Relaxed crystal structures

RbZr2S4 (P21/m), no spin, relaxed in r2SCAN+rVV10:
{"group": "P2_1/m", "cell": {"a": 6.328, "b": 7.299, "c": 8.322, "beta": 104.2}, "sites": [["Rb", "2e", 0.6883, 0.25, 0.5058], ["Zr", "2a", 0, 0, 0], ["Zr", "2e", 0.5005, 0.25, -0.0031], ["S", "4f", 0.3942, 0.0024, 0.1869], ["S", "2e", 0.8946, 0.25, 0.1839], ["S", "2e", 0.1096, 0.25, 0.8145]]}

RbHf2S4 (P21/m), no spin, relaxed in r2SCAN+rVV10:
{"group": "P2_1/m", "cell": {"a": 6.257, "b": 7.217, "c": 8.306, "beta": 104.11}, "sites": [["Rb", "2e", 0.689, 0.25, 0.5057], ["Hf", "2a", 0, 0, 0], ["Hf", "2e", 0.5008, 0.25, -0.0025], ["S", "4f", 0.3938, 0.0021, 0.185], ["S", "2e", 0.8946, 0.25, 0.1827], ["S", "2e", 0.1102, 0.25, 0.8162]]}

KCuSc2S4 (Cmcm), relaxed in r2SCAN+rVV10:
{"group": "Cmcm", "cell": {"a": 3.767, "b": 12.869, "c": 13.149}, "sites": [["K", "4c", 0, 0.1125, 0.25], ["Cu", "4c", 0, 0.8356, 0.25], ["Sc", "8f", 0, 0.3667, 0.064], ["S", "4c", 0, 0.4332, 0.25], ["S", "8f", 0, 0.2615, 0.6058], ["S", "4a", 0, 0, 0]]}

NaCuSc2S4 (Cmcm), relaxed in r2SCAN+rVV10:
{"group": "Cmcm", "cell": {"a": 3.703, "b": 12.362, "c": 13.082}, "sites": [["Na", "4c", 0, 0.117, 0.25], ["Cu", "4c", 0, 0.8409, 0.25], ["Sc", "8f", 0, 0.3665, 0.0663], ["S", "4c", 0, 0.4474, 0.25], ["S", "8f", 0, 0.2687, 0.6108], ["S", "4a", 0, 0, 0]]}
